Relaxed surfaces of Os4GeSi3 (P21)

Miller indices refer to the conventional cell with roughly a = 9.6 Å, b = 4.8 Å, c = 4.8 Å, beta = 89.7°. A slab's termination, or an adsorbate's site, needn't be the most stable one. Unless it was free, the lattice is the bulk crystal's, which may come from another functional.

A (100) slab with H added as an adsorbate (Ge4HOs16Si12), relaxed in RPBE with the first 20 atoms held:
33
Lattice="4.8509 4.8636 0 -4.8509 4.8636 0 0 0 22.8151" pbc="T T F"
Ge 1.627 1.967 6.02
Ge 1.627 6.831 6.02
Os -4.128 4.419 6.358
Os 0.723 4.419 6.358
Si -1.678 4.466 6.913
Si 3.172 4.466 6.913
Os -0.699 1.917 7.235
Os -0.699 6.781 7.235
Os 1.809 3.013 8.473
Si -4.048 5.39 8.536
Si 0.803 5.39 8.536
Os 1.809 7.877 8.473
Si -0.806 2.897 9.42
Si -0.806 7.761 9.42
Os -1.847 5.484 9.582
Os 3.004 5.484 9.582
Os -4.272 4.344 10.733
Os 0.579 4.344 10.733
Si 1.619 2.067 10.895
Si 1.619 6.931 10.895
Os -0.626 1.923 11.837
Si -1.615 4.431 11.785
Si 3.219 4.461 11.797
Os -0.612 6.812 11.845
Os 1.716 3.05 13.072
Os 1.705 7.929 13.093
Si -4.11 5.371 13.392
Si 0.779 5.385 13.445
Os -1.671 5.42 13.965
Os 3.167 5.444 14.076
Ge -0.817 3.001 14.314
Ge -0.821 7.87 14.309
H 2.541 5.357 15.608

A (100) slab with H added as an adsorbate (Ge4HOs16Si12), relaxed in RPBE with the first 20 atoms held:
33
Lattice="4.8509 4.8636 0 -4.8509 4.8636 0 0 0 22.8151" pbc="T T F"
Ge 1.627 1.967 6.02
Ge 1.627 6.831 6.02
Os -4.128 4.419 6.358
Os 0.723 4.419 6.358
Si -1.678 4.466 6.913
Si 3.172 4.466 6.913
Os -0.699 1.917 7.235
Os -0.699 6.781 7.235
Os 1.809 3.013 8.473
Si -4.048 5.39 8.536
Si 0.803 5.39 8.536
Os 1.809 7.877 8.473
Si -0.806 2.897 9.42
Si -0.806 7.761 9.42
Os -1.847 5.484 9.582
Os 3.004 5.484 9.582
Os -4.272 4.344 10.733
Os 0.579 4.344 10.733
Si 1.619 2.067 10.895
Si 1.619 6.931 10.895
Si 3.208 4.441 11.766
Si -1.636 4.459 11.772
Os -0.62 6.822 11.848
Os -0.599 1.955 11.852
Os 1.717 3.063 13.1
Os 1.764 7.869 13.076
Si -4.199 5.205 13.337
Si 0.692 5.349 13.403
Os 3.113 5.433 13.933
Os -1.818 5.46 13.963
Ge -0.753 3.045 14.286
Ge -0.703 7.899 14.298
H -2.956 6.753 14.533

A (100) slab with CH3 added as an adsorbate (CGe4H3Os16Si12), relaxed in RPBE with the first 20 atoms held:
36
Lattice="4.8509 4.8636 0 -4.8509 4.8636 0 0 0 22.8151" pbc="T T F"
Ge 1.627 1.967 6.02
Ge 1.627 6.831 6.02
Os -4.128 4.419 6.358
Os 0.723 4.419 6.358
Si -1.678 4.466 6.913
Si 3.172 4.466 6.913
Os -0.699 1.917 7.235
Os -0.699 6.781 7.235
Os 1.809 3.013 8.473
Si -4.048 5.39 8.536
Si 0.803 5.39 8.536
Os 1.809 7.877 8.473
Si -0.806 2.897 9.42
Si -0.806 7.761 9.42
Os -1.847 5.484 9.582
Os 3.004 5.484 9.582
Os -4.272 4.344 10.733
Os 0.579 4.344 10.733
Si 1.619 2.067 10.895
Si 1.619 6.931 10.895
Os -0.628 1.921 11.844
Si -1.62 4.427 11.782
Si 3.228 4.477 11.815
Os -0.615 6.811 11.837
Os 1.729 3.053 13.069
Os 1.702 7.913 13.095
Si -4.112 5.358 13.389
Si 0.791 5.377 13.395
Os -1.68 5.415 13.953
Os 3.19 5.444 14.138
Ge -0.789 3.017 14.283
Ge -0.783 7.841 14.28
C 2.585 5.393 16.215
H 2.037 4.476 16.469
H 1.957 6.256 16.475
H 3.497 5.431 16.831

A (100) slab with CH3 added as an adsorbate (CGe4H3Os16Si12), relaxed in RPBE with the first 20 atoms held:
36
Lattice="4.8509 4.8636 0 -4.8509 4.8636 0 0 0 22.8151" pbc="T T F"
Ge 1.627 1.967 6.02
Ge 1.627 6.831 6.02
Os -4.128 4.419 6.358
Os 0.723 4.419 6.358
Si -1.678 4.466 6.913
Si 3.172 4.466 6.913
Os -0.699 1.917 7.235
Os -0.699 6.781 7.235
Os 1.809 3.013 8.473
Si -4.048 5.39 8.536
Si 0.803 5.39 8.536
Os 1.809 7.877 8.473
Si -0.806 2.897 9.42
Si -0.806 7.761 9.42
Os -1.847 5.484 9.582
Os 3.004 5.484 9.582
Os -4.272 4.344 10.733
Os 0.579 4.344 10.733
Si 1.619 2.067 10.895
Si 1.619 6.931 10.895
Si -1.66 4.382 11.728
Os -0.603 1.957 11.831
Si 3.205 4.435 11.754
Os -0.622 6.797 11.919
Os 1.79 2.991 13.098
Os 1.716 7.863 13.068
Si -4.181 5.287 13.375
Si 0.697 5.264 13.377
Os -1.79 5.378 13.852
Os 3.076 5.434 13.905
Ge -0.806 2.999 14.273
Ge -0.778 7.963 14.421
H 0.355 6.734 16.429
C -0.305 7.604 16.351
H 0.197 8.5 16.737
H -1.24 7.427 16.896
